Relaxed structures: amorphous SiO2/HfO2 with an oxide layer of 50% Ac and 50% Ce

Each slab has the added oxide between SiO2 below and HfO2 above. Learned potentials melted, quenched and relaxed it. DFT then relaxed only its middle, for up to 12 steps.

A slab (Ac4Ce4Hf24O110Si24), relaxed in r2SCAN:
166
Lattice="10.5 0 0 0 10.5 0 0 0 30" pbc="T T F"
O 1.223 1.496 5.44
O 0.797 4.043 5.433
O 8.543 4.627 5.409
O 10.306 6.548 5.431
O 3.434 2.932 5.724
O 5.775 4.204 5.67
O 0.224 9.252 5.769
Si 10.056 5 5.913
Si 1.808 2.898 6.049
Si 1.114 0.074 6.221
Si 7.151 4.893 6.233
O 6.842 6.506 6.265
O 2.092 7.518 6.261
Si 0.482 7.724 6.313
O 2.669 10.062 6.274
Si 4.738 3.371 6.627
O 4.549 8.046 6.571
Si 3.081 8.616 6.909
Si 5.918 7.465 7.202
O 5.706 2.26 7.397
O 10.038 4.964 7.544
O 0.391 0.531 7.589
O 1.788 3.089 7.686
O 7.397 4.171 7.68
O 6.677 8.809 7.684
O 8.363 1.619 7.774
O 4.088 4.281 7.823
O 0.072 7.45 7.888
Si 7.131 2.637 8.164
Si 9.507 0.617 8.397
O 1.87 5.605 8.548
O 5.611 6.534 8.494
O 2.691 8.867 8.474
O 8.942 9.605 8.502
Si 2.647 4.184 8.559
Si 0.286 5.98 8.569
Si 7.537 9.067 9.029
O 4.625 0.241 9.386
Si 3.182 9.972 9.63
O 2.104 0.668 9.707
O 10.163 1.491 9.706
O 6.666 2.301 9.69
O 2.236 3.31 9.943
O 7.425 7.74 9.926
O 10.216 5.743 10.04
Si 6.115 6.721 10.022
O 7.09 10.316 10.02
Si 1.273 1.957 10.15
Si 5.879 0.909 10.216
O 4.794 7.435 10.628
O 6.445 5.387 10.749
O 3.209 9.382 11.146
Si 9.972 5.204 11.595
O 5.608 1.322 11.729
O 8.917 3.996 11.718
O 0.96 2.005 11.766
Si 4.111 8.159 11.879
Ac 9.023 1.03 12.143
O 0.937 4.653 12.156
O 9.521 9.314 12.316
O 9.585 6.557 12.408
Ac 6.463 3.895 12.483
O 5.258 8.887 12.736
Si 1.463 3.271 12.833
O 3.099 7.306 12.773
O 3.015 3 13.05
Si 9.544 7.979 13.222
Ac 3.875 0.651 13.435
O 7.884 2.266 13.814
O 0.582 2.965 14.181
O 8.251 7.889 14.243
O 0.308 8.025 14.275
O 6.88 10.415 14.316
O 6.274 4.969 14.489
Si 6.956 1.44 14.827
O 5.429 2.022 14.857
Ce 2.497 7.419 14.884
Ce 6.029 8.418 14.876
O 3.938 9.119 14.953
O 0.997 5.714 15.547
O 4.469 6.513 15.536
O 2.905 1.242 15.74
Si 5.803 5.584 15.889
Hf 0.607 3.915 15.953
O 7.587 1.451 16.34
O 6.878 6.764 16.302
Ac 9.499 7.236 16.336
O 1.736 8.371 16.715
Ce 4.113 2.28 16.772
O 9.493 4.274 17.008
O 5.499 4.427 17.026
O 6.17 9.78 17.018
O 8.888 9.634 17.097
Si 7.582 0.071 17.177
O 2.105 3.563 17.214
Ce 2.144 9.314 18.467
O 4.106 0.496 18.676
O 0.033 7.989 18.69
O 4.1 8.306 18.745
O 7.548 0.465 18.8
O 0.378 0.225 18.89
O 4.095 3.101 18.889
O 7.378 3.146 18.885
O 7.48 5.683 18.9
Hf 9.043 4.364 18.99
O 0.507 5.279 18.967
O 3.953 5.624 18.966
O 7.455 8.423 19.035
Hf 2.357 4.394 19.117
Hf 5.664 9.476 19.137
Hf 5.758 4.383 19.174
Hf 9.226 9.427 19.294
O 9.475 2.733 20.154
O 2.037 2.758 20.232
O 2.104 7.993 20.329
Hf 3.979 1.62 20.381
Hf 7.473 1.774 20.401
Hf 0.404 6.806 20.403
Hf 3.919 7.007 20.423
Hf 0.529 1.427 20.48
Hf 7.44 6.978 20.483
O 5.72 2.822 20.686
O 5.653 8.091 20.707
O 5.741 0.296 20.776
O 9.18 5.488 20.839
O 9.242 8.045 20.82
O 2.3 0.312 20.878
O 9.167 0.287 20.901
O 2.227 5.525 20.907
O 5.747 5.562 20.87
O 0.462 1.428 22.541
O 3.969 1.424 22.536
O 7.474 1.425 22.536
O 3.978 6.679 22.542
O 7.473 6.678 22.545
O 0.472 6.68 22.55
O 7.472 4.15 22.736
O 0.469 4.154 22.739
O 3.973 4.151 22.727
O 0.467 9.399 22.742
O 3.968 9.399 22.735
O 7.472 9.397 22.738
Hf 2.218 0.016 23.025
Hf 5.721 0.013 23.019
Hf 9.218 0.017 23.026
Hf 2.223 5.27 23.026
Hf 5.722 5.268 23.024
Hf 9.22 5.269 23.032
Hf 0.468 2.681 24.126
Hf 3.97 2.681 24.118
Hf 7.469 2.677 24.122
Hf 0.469 7.933 24.135
Hf 3.971 7.93 24.128
Hf 7.47 7.929 24.132
O 2.218 1.389 24.492
O 5.721 1.385 24.488
O 9.216 1.386 24.499
O 2.223 3.83 24.548
O 5.717 3.827 24.549
O 2.228 6.638 24.5
O 5.721 6.635 24.501
O 9.219 6.637 24.507
O 9.218 3.828 24.556
O 2.22 9.081 24.556
O 5.72 9.079 24.552
O 9.218 9.081 24.56

A slab (Ac4Ce4Hf24O110Si24), relaxed in r2SCAN:
166
Lattice="10.5 0 0 0 10.5 0 0 0 30" pbc="T T F"
O 5.078 5.465 5.413
O 4.267 8.167 5.36
O 4.216 2.88 5.488
O 3.462 0.288 5.603
O 9.48 2.924 5.8
O 1.594 2.156 5.882
O 6.843 3.628 5.852
Si 5.203 6.975 6.039
O 1.657 8.867 5.999
Si 5.261 3.991 6.113
O 6.788 7.422 6.141
Si 3.259 9.254 6.11
O 10.28 0.239 6.235
Si 3.172 1.799 6.159
O 8.656 5.58 6.322
Si 0.085 1.847 6.431
Si 8.335 3.964 6.427
O 9.494 8.159 6.371
Si 0.212 9.227 6.722
Si 8.275 7.118 6.803
O 4.516 6.729 7.479
O 4.916 3.97 7.725
O 3.715 9.208 7.68
O 3.427 1.845 7.77
O 0.013 2.103 8.033
O 8.313 3.641 8.007
O 0.502 9.185 8.341
O 8.092 7.309 8.423
Si 3.869 7.798 8.478
Si 4.4 2.756 8.699
Si 9.313 2.744 8.901
O 2.362 7.375 8.906
O 5.733 1.923 9.094
Si 0.927 7.953 9.412
O 5.296 7.953 9.397
O 10.496 6.603 9.586
Si 6.887 7.472 9.612
O 8.354 1.815 9.817
O 9.97 3.862 9.916
O 1.823 4.875 10
O 3.527 2.922 10.058
O 4.506 5.206 10.117
O 6.985 5.925 10.1
Si 6.794 2.1 10.281
Si 0.279 5.191 10.399
Si 3.19 4.392 10.624
Si 5.936 5.064 10.909
O 7.389 8.365 10.854
O 1.146 8.55 10.893
O 6.528 3.553 10.984
O 6.495 0.897 11.268
O 0.175 5.372 12.001
O 3.281 7.254 12.001
O 3.209 4.572 12.242
Si 2.052 8.337 12.259
O 5.554 5.725 12.355
O 2.637 9.862 12.39
Si 7.568 8.677 12.453
O 8.952 9.477 12.611
Si 6.088 0.668 12.799
Ac 10.304 0.944 12.812
Si 3.96 5.977 12.751
O 6.303 9.59 13.029
O 4.548 1.097 13.092
O 9.909 3.187 13.293
Si 10.405 4.711 13.506
O 7.649 7.47 13.507
O 1.228 7.895 13.546
Si 3.245 0.246 13.624
O 7.129 1.602 13.627
O 2.099 1.316 14.056
O 3.92 5.991 14.326
O 9.335 5.601 14.359
O 1.134 4.585 14.61
O 5.656 3.625 14.663
Ce 9.696 8.209 14.776
O 3.67 9.809 14.832
O 10.188 10.294 14.805
Si 6.68 2.411 15.008
Ac 3.295 3.463 15.171
Ac 6.812 5.87 15.178
O 7.938 3.175 15.631
O 5.996 1.238 15.896
O 5.303 7.764 15.936
Ce 2.83 7.252 15.976
O 0.773 8.097 16.204
Ce 9.817 3.948 16.352
O 8.244 8.654 16.521
Ce 5.428 9.725 16.45
Ac 1.3 0.162 16.555
O 3.111 1.802 16.904
O 3.312 5.381 16.856
O 8.549 5.51 16.978
O 3.256 8.981 17.143
O 9.901 1.887 17.223
O 10.359 4.304 18.428
O 7.375 0.088 18.531
Hf 8.457 8.75 18.516
O 4.857 3.6 18.564
O 4.776 10.408 18.599
O 2.164 7.042 18.739
O 7.294 7.049 18.709
O 7.775 3.497 18.843
O 2.325 3.597 18.832
O 4.627 7.158 18.769
O 2.229 0.162 18.896
Hf 8.716 1.641 18.854
Hf 3.541 1.941 18.874
Hf 3.567 5.304 18.937
O 9.932 10.176 19.032
Hf 8.732 5.487 19.07
O 9.827 7.362 19.11
Hf 3.414 8.798 19.169
Hf 6.101 0.056 20.236
O 10.198 1.996 20.18
Hf 6.168 3.543 20.173
Hf 0.863 3.691 20.206
Hf 0.879 0.288 20.323
Hf 0.895 6.939 20.274
Hf 6.02 7.085 20.271
O 4.99 1.81 20.369
O 4.978 5.274 20.438
O 10.16 5.32 20.637
O 4.849 8.871 20.632
O 7.472 8.865 20.597
O 7.495 1.698 20.682
O 2.194 1.888 20.719
O 2.241 5.353 20.683
O 7.444 5.357 20.698
O 1.866 8.835 20.68
O 1.036 0.089 22.37
O 6.286 0.086 22.37
O 1.036 3.587 22.372
O 6.284 3.588 22.372
O 1.036 7.088 22.369
O 6.286 7.084 22.369
O 3.564 0.088 22.571
O 8.816 0.085 22.57
O 3.564 3.591 22.57
O 8.814 3.582 22.571
O 3.565 7.089 22.568
O 8.815 7.086 22.567
Hf 2.453 1.839 22.855
Hf 7.703 1.834 22.856
Hf 2.453 5.34 22.855
Hf 7.703 5.335 22.854
Hf 2.453 8.837 22.855
Hf 7.704 8.836 22.855
Hf 5.039 0.086 23.957
Hf 10.292 0.084 23.957
Hf 5.038 3.588 23.958
Hf 10.29 3.583 23.957
Hf 5.041 7.086 23.956
Hf 10.289 7.084 23.956
O 1.087 1.835 24.328
O 6.334 1.836 24.326
O 1.087 5.338 24.328
O 6.338 5.339 24.329
O 1.087 8.836 24.328
O 6.336 8.839 24.326
O 3.893 1.84 24.383
O 9.146 1.833 24.382
O 3.896 5.34 24.382
O 9.147 5.334 24.38
O 3.895 8.837 24.381
O 9.146 8.834 24.381

A slab (Ac4Ce4Hf24O110Si24), relaxed in r2SCAN:
166
Lattice="10.5 0 0 0 10.5 0 0 0 30" pbc="T T F"
O 6.141 0.869 5.43
O 5.346 5.989 5.608
O 4.824 8.987 5.551
O 8.602 1.873 5.717
O 6.362 3.542 5.657
O 3.577 0.885 6.051
Si 7.016 2.098 6.057
Si 4.957 0.007 6.158
O 0.947 1.643 6.191
O 10.083 3.88 6.18
O 9.335 6.486 6.241
Si 5.143 7.518 6.218
O 1.465 5.712 6.285
Si 9.977 2.309 6.526
Si 5.979 4.816 6.587
Si 10.425 5.354 6.736
O 6.708 7.78 6.698
O 1.809 9.721 6.843
Si 2.174 0.802 6.871
Si 7.979 6.825 7.116
O 3.753 7.246 7.081
O 7.331 5.355 7.306
Si 2.366 6.455 7.435
O 6.782 2.084 7.67
O 5.356 10.391 7.756
O 5.014 4.557 7.867
O 1.222 7.476 7.981
O 9.706 1.882 8.072
Si 1.21 9.049 8.19
O 10.347 5.186 8.352
O 8.545 7.534 8.436
Si 6.513 0.741 8.527
O 2.41 1.189 8.467
O 10.334 9.829 8.466
O 7.905 10.429 8.545
O 2.702 5.34 8.562
Si 9.359 0.531 8.907
Si 4.13 4.897 9.183
Si 9.308 6.218 9.284
O 2.069 9.224 9.546
O 3.87 3.37 9.722
Si 2.855 2.048 9.798
O 8.099 5.334 9.858
O 6.155 0.994 10.065
O 4.936 5.795 10.303
O 9.601 0.624 10.496
O 1.505 2.576 10.481
O 10.081 6.889 10.514
O 4.185 8.279 10.604
O 3.662 1.028 10.772
Si 2.57 8.511 10.885
O 8.377 2.788 10.959
Ce 6.812 4.114 10.996
O 1.991 7.003 11.21
Si 5.181 1.069 11.359
Si 5.053 7.164 11.362
Si 9.147 1.61 11.687
O 0.652 4.739 11.653
Si 0.577 6.347 11.671
Si 1.149 3.229 11.933
O 6.521 7.588 11.91
O 5.469 2.516 12.023
O 2.331 9.365 12.204
O 10.425 2.249 12.495
O 5.364 10.489 12.571
O 8.345 0.81 12.834
O 7.102 4.996 12.778
O 4.418 6.791 12.811
O 2.26 3.105 13.039
O 0.017 6.775 13.124
Ce 7.35 9.521 13.527
Hf 6.212 6.346 13.879
O 9.606 9.151 13.887
Ce 3.498 8.811 13.97
Ac 4.118 2.237 14.125
O 8.104 7.171 14.291
Si 9.694 7.569 14.271
O 4.916 4.798 14.351
O 2.688 0.13 14.608
Ac 0.198 0.746 14.714
O 5.787 8.384 14.776
O 2.158 7.564 14.854
O 6.328 3.014 15.508
O 7.311 10.41 15.573
Si 5.498 4.381 15.794
O 10.208 7.375 15.796
O 2.127 2.079 15.909
O 9.212 2.097 15.955
O 4.794 0.701 16.103
O 6.425 5.674 16.16
O 3.757 8.879 16.497
Hf 5.772 9.473 16.627
Hf 7.465 1.897 16.683
Hf 1.643 7.898 16.719
O 4.266 4.158 16.802
O 1.238 9.878 16.786
Hf 2.99 0.415 16.92
O 1.562 5.793 17.172
Ce 1.711 3.552 17.306
Ac 8.665 6.165 17.436
O 6.476 0.641 18.049
O 6.61 8.111 18.02
O 7.426 3.322 18.143
O 0.288 2.33 18.225
O 3.117 1.973 18.345
Ac 4.774 5.948 18.412
O 0.115 7.708 18.47
O 2.845 7.535 18.57
O 10.113 4.962 18.947
O 4.296 10.049 18.878
Hf 1.182 6.042 19.203
O 2.614 4.567 19.322
Si 5.629 0.399 19.417
O 7.187 5.815 19.451
O 9.547 10.454 19.643
Hf 10.35 1.712 19.98
Hf 7.171 3.875 20.019
O 5.191 4.1 19.97
Hf 3.483 2.899 20.09
Hf 6.918 8.03 20.097
O 1.686 9.897 20.138
Hf 3.221 8.726 20.16
Hf 10.448 8.843 20.176
O 6.55 9.919 20.242
O 5.144 1.6 20.417
O 8.619 2.456 20.625
O 5.022 7.447 20.575
O 8.794 7.63 20.638
O 1.708 2.124 20.73
O 1.611 7.333 20.74
O 3.423 3.356 22.313
O 6.931 3.353 22.312
O 10.43 3.353 22.315
O 3.423 8.605 22.31
O 6.931 8.603 22.307
O 10.428 8.602 22.31
O 3.431 0.83 22.504
O 6.932 0.828 22.506
O 10.432 0.826 22.504
O 3.431 6.079 22.505
O 6.933 6.077 22.499
O 10.434 6.075 22.506
Hf 1.681 1.947 22.797
Hf 5.183 1.945 22.796
Hf 8.683 1.944 22.797
Hf 1.681 7.196 22.796
Hf 5.183 7.195 22.791
Hf 8.684 7.194 22.793
Hf 3.431 4.612 23.896
Hf 6.933 4.611 23.892
Hf 10.432 4.609 23.899
Hf 3.431 9.861 23.894
Hf 6.932 9.857 23.893
Hf 10.431 9.858 23.895
O 1.683 0.511 24.323
O 5.182 0.509 24.322
O 8.683 0.508 24.324
O 1.681 3.32 24.269
O 5.181 3.32 24.264
O 8.682 3.317 24.267
O 1.684 5.762 24.326
O 5.185 5.761 24.319
O 8.681 5.76 24.322
O 1.679 8.569 24.265
O 5.182 8.569 24.259
O 8.681 8.566 24.262

A slab (Ac4Ce4Hf24O110Si24), relaxed in r2SCAN:
166
Lattice="10.5 0 0 0 10.5 0 0 0 30" pbc="T T F"
O 1.266 4.502 5.379
O 0.423 7.21 5.488
O 9.204 5.132 5.556
O 2.024 1.841 5.705
O 6.231 4.824 5.744
O 7.524 7.031 5.813
O 1.295 9.807 5.773
Si 0.225 5.643 5.944
O 9.134 9.117 5.928
O 6.347 9.361 5.894
O 3.734 3.728 6.088
Si 2.143 3.384 6.208
Si 7.704 5.474 6.151
Si 0.193 8.676 6.213
O 3.873 10.435 6.296
Si 2.305 0.413 6.438
Si 7.675 8.526 6.375
Si 4.957 4.532 6.773
Si 5.14 9.681 6.97
O 4.251 5.845 7.411
O 0.579 5.734 7.538
O 7.866 5.01 7.699
O 4.654 8.32 7.709
O 1.551 3.405 7.75
O 0.396 8.59 7.804
O 2.048 0.667 8.022
O 5.615 3.677 7.99
O 7.579 8.41 8
O 5.914 10.472 8.171
O 7.849 2.363 8.439
Si 7.139 3.821 8.519
Si 4.088 7.032 8.499
Si 1.022 4.642 8.662
O 2.556 7.418 8.849
Si 7.001 9.549 8.994
Si 1.189 8.236 9.152
O 8.266 10.468 9.355
Si 2.256 0.544 9.592
O 10.302 4.232 9.678
Si 7.893 1.467 9.805
O 2.221 4.971 9.774
O 4.83 6.933 9.9
O 3.809 0.778 9.966
O 7.037 4.398 10.013
O 1.951 9.494 9.969
O 0.19 7.619 10.201
O 1.208 1.432 10.384
O 6.397 8.99 10.388
O 6.403 1.482 10.473
O 9.063 1.88 10.804
Si 4.92 1.233 11.08
O 7.63 6.812 11.215
Si 10.228 4.296 11.327
Si 7.388 5.213 11.341
Ce 4.021 8.454 11.325
Si 2.239 5.405 11.36
Si 0.018 1.532 11.496
O 4.422 2.568 11.785
O 0.672 5.535 11.8
O 2.931 6.773 11.769
Si 6.996 8.226 11.754
O 8.781 4.613 11.88
O 0.308 3.011 12.122
O 4.842 0.047 12.162
O 2.815 4.372 12.447
Ce 10.196 7.939 12.384
O 10.399 0.359 12.543
O 6.333 4.828 12.479
O 8.136 9.063 12.472
O 5.636 7.95 12.58
Si 3.602 3.157 13.065
O 1.449 8.381 13.101
O 6.979 2.322 13.597
Si 6.51 3.851 13.767
O 2.875 1.999 13.894
O 9.642 6.654 14.037
O 4.838 3.635 14.103
Ac 8.76 0.683 14.401
Ce 4.992 0.942 14.429
O 7.196 4.602 15.005
O 6.588 0.072 15.132
Ac 2.137 7.174 15.185
O 3.821 9.901 15.151
O 8.605 9.043 15.595
Hf 8.976 5.854 15.73
O 2.324 4.654 15.794
O 4.348 6.782 15.856
O 1.287 9.254 15.992
Ce 2.089 0.71 16.069
O 10.187 4.33 16.127
O 10.3 0.733 16.419
Ac 5.929 8.515 16.421
Ac 4.761 4.612 16.518
O 4.132 1.68 16.684
O 0.01 6.973 16.673
Si 1.162 4.156 16.795
O 7.457 6.575 16.826
Hf 9.957 9.078 16.911
O 1.284 2.608 17.269
O 1.482 5.018 18.21
O 5.559 10.173 18.302
O 2.181 0.366 18.45
O 5.984 4.906 18.5
O 9.124 7.878 18.522
O 1.914 8.015 18.541
O 9.418 10.276 18.498
Hf 0.044 1.45 18.608
Hf 4.287 1.157 18.695
O 9.187 5.348 18.675
O 5.718 7.649 18.745
O 8.925 2.513 18.866
Hf 7.368 6.419 18.922
Hf 0.339 6.734 18.886
O 3.573 3.12 19.144
O 5.776 2.07 19.651
Hf 1.939 9.39 19.993
O 0.648 2.831 20.06
Hf 5.461 3.921 20.117
Hf 9.303 3.969 20.086
Hf 2.147 4.163 20.061
Hf 5.881 9.181 20.07
Hf 9.08 9.162 20.176
O 3.92 10.207 20.425
O 0.386 0.136 20.505
O 7.508 7.821 20.451
O 0.327 8.061 20.468
O 7.402 4.928 20.565
O 3.86 5.189 20.64
O 0.456 5.371 20.565
O 7.424 10.381 20.598
O 2.159 4.035 22.233
O 5.663 4.027 22.236
O 9.159 4.03 22.233
O 2.154 9.281 22.233
O 5.66 9.278 22.238
O 9.151 9.281 22.236
O 2.159 1.305 22.435
O 5.66 1.302 22.442
O 9.157 1.306 22.437
O 2.157 6.557 22.419
O 5.656 6.551 22.427
O 9.155 6.555 22.423
Hf 0.406 0.191 22.723
Hf 3.907 0.191 22.729
Hf 7.408 0.188 22.73
Hf 0.406 5.44 22.711
Hf 3.905 5.438 22.717
Hf 7.406 5.436 22.717
Hf 2.16 2.777 23.819
Hf 5.661 2.773 23.823
Hf 9.161 2.776 23.821
Hf 2.156 8.021 23.812
Hf 5.657 8.019 23.817
Hf 9.155 8.02 23.815
O 0.408 4.066 24.184
O 3.907 4.064 24.189
O 7.411 4.064 24.192
O 0.407 6.87 24.239
O 3.904 6.869 24.243
O 7.406 6.867 24.244
O 0.402 9.31 24.188
O 3.902 9.309 24.191
O 7.405 9.308 24.197
O 0.41 1.625 24.25
O 3.909 1.625 24.256
O 7.411 1.623 24.258

A slab (Ac4Ce4Hf24O110Si24), relaxed in r2SCAN:
166
Lattice="10.5 0 0 0 10.5 0 0 0 30" pbc="T T F"
O 4.432 2.27 5.28
O 1.666 3.479 5.397
O 6.175 0.134 5.566
O 9.395 3.806 5.625
O 7.003 2.709 5.698
O 8.606 9.774 5.949
Si 5.783 1.675 6.008
Si 3.135 2.977 6.013
O 7.207 5.324 6.24
O 6.801 7.912 6.222
Si 0.353 3.848 6.349
O 0.163 8.031 6.272
Si 7.929 3.869 6.351
Si 7.053 9.508 6.392
O 0.58 0.2 6.506
O 3.737 4.37 6.578
O 2.503 6.864 6.725
Si 10.016 9.482 6.689
O 2.725 1.775 7.019
O 0.433 5.36 6.965
Si 6.63 6.561 7.127
Si 0.928 6.899 7.178
Si 3.577 5.791 7.324
O 5.041 6.431 7.416
Si 1.262 1.297 7.509
O 0.365 2.667 7.495
O 5.627 1.62 7.642
O 8.175 3.65 7.938
O 6.676 9.743 7.965
O 9.646 9.429 8.257
O 7.392 6.573 8.572
Si 6.426 0.661 8.7
O 0.65 7.372 8.733
O 2.892 5.455 8.756
O 1.536 0.612 8.937
O 7.923 1.244 8.962
Si 7.988 2.833 9.303
Si 10.229 8.52 9.469
O 4.186 3.404 9.643
O 5.466 0.884 9.987
Si 3.631 4.874 10.113
Si 7.586 7.073 10.093
O 6.678 3.158 10.21
O 9.01 7.812 10.235
O 9.177 3.132 10.308
O 6.312 8.027 10.404
Si 5.206 2.44 10.493
O 0.531 9.416 10.545
Si 1.434 0.279 10.553
O 4.727 5.927 10.628
Ce 0.631 3.69 10.863
O 0.795 1.613 11.229
O 7.566 5.85 11.161
O 2.822 0.049 11.33
O 2.526 4.612 11.272
Si 5.16 7.347 11.341
O 3.892 8.268 11.5
O 4.887 2.51 12.023
O 10.094 4.41 12.483
Si 3.481 9.531 12.469
Si 7.044 5.899 12.751
O 5.902 7.05 12.758
Ac 7.814 2.608 12.863
O 4.841 10.152 13.118
O 7.523 0.332 13.167
O 6.383 4.507 13.195
O 8.393 6.216 13.581
O 2.445 9.055 13.558
Si 9.68 5.23 13.889
Si 6.124 0.198 13.99
Ac 4.253 3.528 14.11
O 0.399 6.072 14.392
O 5.847 1.742 14.48
O 9.084 3.961 14.734
O 3.979 5.915 14.823
O 6.495 9.661 15.228
Ac 1.881 7.607 15.331
O 1.161 10.215 16.127
O 2.379 4.314 16.317
O 6.52 4.759 16.368
Ac 9.184 10.479 16.469
O 4.284 9.644 16.626
Si 5.867 9.322 16.723
Ce 4.583 5.65 16.776
O 7.66 2.127 16.95
Ce 8.43 4.149 16.964
O 3.276 1.929 17.243
O 0.071 2.717 17.217
O 6.209 7.763 17.157
O 9.936 8.284 17.158
Hf 2.628 0.062 17.315
Si 1.142 4.033 17.283
O 0.039 5.246 17.385
O 3.331 7.177 17.369
O 6.808 10.266 17.681
Hf 6.835 1.612 18.712
O 8.289 5.803 18.849
O 2.23 9.117 18.785
O 9.056 0.656 18.879
O 1.683 3.68 18.853
Ce 10.239 7.291 18.898
O 4.85 0.74 19.026
O 5.398 3.205 19.009
O 1.645 1.048 19.068
O 5.038 5.977 19.058
Hf 6.782 7.223 19.107
Hf 3.525 2.326 19.207
O 8.479 3.139 19.172
Hf 10.409 2.264 19.333
O 1.73 6.378 19.273
Hf 3.441 7.52 19.465
O 8.198 8.486 19.643
O 5.333 8.499 19.688
O 0.058 8.975 20.512
Hf 1.648 4.95 20.643
Hf 1.689 10.133 20.585
Hf 8.852 10.094 20.605
O 6.929 0.571 20.747
O 10.432 3.694 20.741
O 3.394 3.754 20.702
Hf 5.243 4.675 20.673
Hf 8.533 4.69 20.651
Hf 4.952 10.162 20.687
O 10.27 6.169 21.011
O 6.845 6.256 21.017
O 3.284 8.956 21.027
O 10.411 1.007 21.069
O 3.372 1.054 21.052
O 6.891 3.68 21.141
O 3.42 6.245 21.127
O 1.634 5.104 22.733
O 5.133 5.106 22.731
O 8.643 5.105 22.733
O 1.635 10.354 22.732
O 5.136 10.358 22.732
O 8.643 10.354 22.733
O 1.635 2.382 22.928
O 5.131 2.385 22.925
O 8.632 2.382 22.93
O 1.631 7.632 22.932
O 5.131 7.633 22.928
O 8.628 7.631 22.931
Hf 3.382 1.27 23.216
Hf 6.881 1.272 23.217
Hf 10.383 1.269 23.216
Hf 3.38 6.521 23.218
Hf 6.879 6.521 23.219
Hf 10.38 6.519 23.219
Hf 1.634 3.855 24.317
Hf 5.132 3.856 24.316
Hf 8.635 3.856 24.317
Hf 1.632 9.106 24.318
Hf 5.132 9.107 24.317
Hf 8.632 9.105 24.318
O 3.384 2.71 24.742
O 6.88 2.711 24.741
O 10.384 2.709 24.74
O 6.883 5.15 24.688
O 3.382 5.152 24.69
O 10.384 5.15 24.692
O 3.382 7.961 24.743
O 6.878 7.96 24.745
O 10.379 7.959 24.742
O 3.381 10.401 24.688
O 6.884 10.401 24.687
O 10.384 10.399 24.69
